Computed properties of Zr3IrGa5 (P-62m)

The starting structure is a guess, made by putting other elements into another crystal's structure, and relaxing or resizing it with learned potentials.

Structure relaxed by r2SCAN in our DFT code. Relaxed separately: the hybrid HSE06 (our DFT code) and PBEsol (our DFT code).

Computing times, on virtual CPUs of a shared AMD EPYC server
Method | k-points | One run
r2SCAN (our DFT code) | 6×6×8 | 72 s on 1 CPU
PBEsol (our DFT code) | 6×6×8 | 41 s on 1 CPU
MS-PBEl (VASP) | 6×6×8 | not given
r2SCAN+SOC (our DFT code) | 6×6×8 | 83 s on 2 CPUs
HSE06 (our DFT code) | 6×6×8 | 47 s on 8 CPUs
One run is the wall time to compute the 9-atom cell from scratch, at fixed geometry with those k-points, plus any analysis of its bands, orbitals and charges, which differs between methods.

The resistivity is only the part that phonons cause in a perfect, ordered crystal, by the Boltzmann equation with harmonic phonons and no thermal expansion. In tests, half of 74 compounds measured 1.1 to 2 times r2SCAN's value, or 1.2 to 2.1 times PBEsol's, in part from their defects. A quarter measured more, carbides often several times as much, and a few about a third less than was computed. Spin-orbit coupling is left out, and can matter with Ir: in tests with Ta, W, Re, Ir and Pt, leaving it out put the resistivity 4 to 36% low. The mean over directions is the inverse of the mean conductivity, and is near a polycrystal's value. HSE06 tends to make a metal's bands too wide and its moments too large, so a GGA is often nearer to measurement. The density of states is a broadened average over interpolated bands, and can be 20% or more from the value at the Fermi level itself.

The crystal is hexagonal, P-62m (No. 189), with a = 6.671 Å, c = 4.045 Å. Its sites are Ga 2d (1/3, 2/3, 1/2), 3g (0, 0.7536, 1/2); Zr 3f (0, 0.4100, 0); Ir 1a (0, 0, 0).

Property | r2SCAN | HSE06 | PBEsol
Formation energy (eV/atom) | −0.749 | −0.787 | −0.714
Volume per atom (Å³) | 17.32 | 17.31 | 16.99
Resistivity from phonons at 300 K (mean over directions), in μΩ cm | 51.4 | n/a | 47.7
Bulk modulus (GPa) | n/a | n/a | 141
Density of states at E_F (states/eV per atom) | 0.36 | 0.29 | 0.39

It has no band gap in r2SCAN, and the states at the Fermi level are mainly Zr d. It has none in HSE06 either.

At 0 K, r2SCAN finds no imaginary vibration in a supercell of 108 atoms.